Relaxed point defects in GaF3 (R-3c)

Each is one defect in a periodic cell, named by the atoms that it adds and removes. Nearby atoms may have rearranged, and its site needn't be the most stable one. Unless it was free, the lattice is the bulk crystal's, which may come from another functional.

One interstitial H atom (F48Ga16H, charge +1), relaxed in r2SCAN+rVV10:
65
Lattice="-4.8492 -8.3991 0 -9.6984 0 0 -4.8492 -2.7997 -8.7443" pbc="T T T"
Ga -14.559 -11.184 -8.743
Ga -9.704 -11.171 -8.737
F -10.402 -9.811 -7.653
F -13.018 -8.286 -7.674
F -8.172 -8.296 -7.692
F -15.442 -7.147 -7.663
F -12.857 -5.649 -7.694
F -7.92 -5.604 -7.67
F -5.718 -4.068 -7.666
F -8.174 -2.938 -7.65
F -15.232 -9.823 -7.614
F -10.605 -7.131 -7.646
F -10.615 -4.056 -7.629
F -13.006 -2.922 -7.603
Ga -14.549 -8.401 -6.568
Ga -9.705 -8.431 -6.6
Ga -12.175 -4.293 -6.631
Ga -7.264 -4.199 -6.582
F -13.67 -9.661 -5.463
F -8.79 -9.707 -5.498
F -16.103 -8.568 -5.465
F -11.21 -8.525 -5.459
F -8.97 -7.071 -5.505
F -13.908 -7.001 -5.473
F -11.22 -5.485 -5.491
F -6.395 -5.462 -5.475
F -8.823 -4.373 -5.487
F -13.632 -4.343 -5.459
F -6.636 -2.803 -5.468
F -11.407 -2.928 -5.261
Ga -12.12 -9.788 -4.384
Ga -9.64 -5.711 -4.445
Ga -4.869 -5.608 -4.372
H -10.917 -3.489 -4.395
Ga -7.351 -9.679 -4.307
F -10.42 -4.063 -3.502
F -12.775 -8.393 -3.283
F -5.779 -6.874 -3.298
F -10.583 -6.825 -3.288
F -13.019 -5.735 -3.292
F -8.195 -5.69 -3.259
F -5.501 -4.194 -3.288
F -8.201 -2.654 -3.298
F -3.316 -2.623 -3.272
F -10.619 -1.51 -3.267
F -5.743 -1.536 -3.281
F -8.025 -8.323 -3.25
Ga -12.137 -6.992 -2.187
Ga -7.283 -6.967 -2.156
Ga -4.874 -2.798 -2.173
Ga -9.665 -2.712 -2.134
F -8.832 -4.079 -1.156
F -6.387 -8.268 -1.11
F -11.245 -8.248 -1.093
F -13.669 -7.113 -1.083
F -8.817 -7.098 -1.063
F -11.456 -5.573 -1.138
F -6.583 -5.587 -1.103
F -3.965 -4.058 -1.105
F -11.223 -2.943 -1.13
F -6.421 -2.93 -1.09
F -8.988 -1.353 -1.067
F -4.22 -1.392 -1.085
Ga -12.128 -4.209 -0.012
Ga -7.287 -4.227 -0.022

One interstitial H atom (F48Ga16H, charge -1), loosely relaxed in r2SCAN+rVV10:
65
Lattice="-4.8492 -8.3991 0 -9.6984 0 0 -4.8492 -2.7997 -8.7443" pbc="T T T"
Ga -12.122 -6.994 -8.74
Ga -7.252 -6.953 -8.688
Ga -9.667 -2.843 -8.689
Ga -4.907 -2.805 -8.688
F -10.329 -9.672 -7.736
F -12.956 -8.298 -7.654
F -15.336 -7.223 -7.737
F -10.576 -7.071 -7.655
F -12.832 -5.623 -7.652
F -10.711 -4.105 -7.739
F -15.171 -9.837 -7.606
F -8.144 -8.225 -7.609
F -7.871 -5.583 -7.587
F -5.786 -4.025 -7.589
F -8.171 -2.997 -7.588
F -13.057 -2.94 -7.608
Ga -14.5 -8.411 -6.539
Ga -9.713 -8.355 -6.54
Ga -12.156 -4.229 -6.537
Ga -7.278 -4.202 -6.309
F -6.116 -5.889 -5.678
F -9.328 -4.352 -5.68
F -6.381 -2.361 -5.672
F -8.807 -9.622 -5.462
F -16.054 -8.555 -5.463
F -11.507 -2.809 -5.464
F -13.644 -9.69 -5.443
F -11.222 -8.324 -5.405
F -13.72 -7.122 -5.4
F -9.035 -6.973 -5.444
F -11.436 -5.555 -5.399
F -13.689 -4.332 -5.44
H -7.287 -4.205 -4.785
Ga -7.273 -9.795 -4.377
Ga -12.057 -9.742 -4.401
Ga -14.526 -5.685 -4.401
Ga -9.786 -5.573 -4.401
F -7.934 -8.406 -3.275
F -8.222 -5.751 -3.284
F -5.458 -4.242 -3.285
F -3.295 -2.665 -3.274
F -8.146 -2.608 -3.285
F -10.588 -1.521 -3.276
F -12.745 -8.415 -3.233
F -5.74 -6.895 -3.246
F -10.593 -6.832 -3.235
F -13.036 -5.757 -3.232
F -10.376 -4.18 -3.244
F -5.704 -1.524 -3.246
Ga -7.3 -6.989 -2.191
Ga -9.68 -2.779 -2.191
Ga -4.839 -2.826 -2.192
Ga -12.126 -7.002 -2.137
F -6.413 -8.254 -1.082
F -11.202 -8.243 -1.063
F -13.664 -7.176 -1.063
F -8.802 -7.153 -1.056
F -11.507 -5.579 -1.066
F -6.632 -5.58 -1.117
F -8.795 -4.06 -1.114
F -3.948 -4.047 -1.058
F -11.219 -2.918 -1.08
F -6.394 -2.948 -1.117
F -9.069 -1.395 -1.058
F -4.192 -1.423 -1.081

One interstitial H atom (F48Ga16H, atomic moments summing to 0.6 μB), relaxed in r2SCAN+rVV10:
65
Lattice="-4.8492 -8.3991 0 -9.6984 0 0 -4.8492 -2.7997 -8.7443" pbc="T T T"
Ga -9.704 -11.192 -8.735
Ga -16.964 -6.995 -8.735
Ga -9.704 -2.805 -8.735
F -10.36 -9.782 -7.664
F -13.004 -8.272 -7.668
F -8.148 -8.269 -7.65
F -15.414 -7.134 -7.664
F -10.581 -7.128 -7.67
F -12.783 -5.603 -7.667
F -10.596 -4.08 -7.664
F -15.213 -9.805 -7.649
F -7.92 -5.598 -7.647
F -5.74 -4.058 -7.646
F -13.01 -2.924 -7.649
F -8.166 -2.939 -7.646
Ga -14.542 -8.404 -6.571
Ga -9.696 -8.391 -6.572
Ga -12.132 -4.204 -6.569
Ga -7.277 -4.198 -6.539
F -13.661 -9.664 -5.472
F -8.82 -9.664 -5.475
F -16.084 -8.531 -5.474
F -11.236 -8.495 -5.472
F -13.866 -7.017 -5.472
F -9.046 -6.997 -5.473
F -11.269 -5.483 -5.47
F -6.343 -5.509 -5.525
F -8.878 -4.354 -5.525
F -13.665 -4.338 -5.473
F -11.47 -2.806 -5.474
F -6.608 -2.731 -5.53
Ga -16.974 -9.801 -4.388
Ga -12.114 -9.763 -4.383
Ga -14.527 -5.625 -4.381
Ga -9.732 -5.61 -4.381
H -7.276 -4.195 -3.99
F -12.78 -8.379 -3.283
F -7.937 -8.419 -3.28
F -10.601 -6.878 -3.282
F -5.75 -6.871 -3.292
F -8.232 -5.811 -3.252
F -12.991 -5.741 -3.284
F -10.345 -4.186 -3.292
F -3.29 -2.666 -3.278
F -10.594 -1.518 -3.282
F -5.724 -1.546 -3.294
F -5.399 -4.226 -3.248
F -8.187 -2.561 -3.25
Ga -12.126 -6.998 -2.171
Ga -7.28 -7.028 -2.178
Ga -9.719 -2.781 -2.179
Ga -4.823 -2.788 -2.178
F -11.241 -8.273 -1.091
F -6.393 -8.28 -1.088
F -13.672 -7.127 -1.091
F -8.816 -7.142 -1.077
F -11.464 -5.594 -1.092
F -6.627 -5.605 -1.112
F -8.813 -4.058 -1.112
F -3.955 -4.059 -1.074
F -11.248 -2.923 -1.091
F -6.383 -2.938 -1.113
F -9.054 -1.393 -1.077
F -4.184 -1.392 -1.09
Ga -7.274 -4.202 -0.018
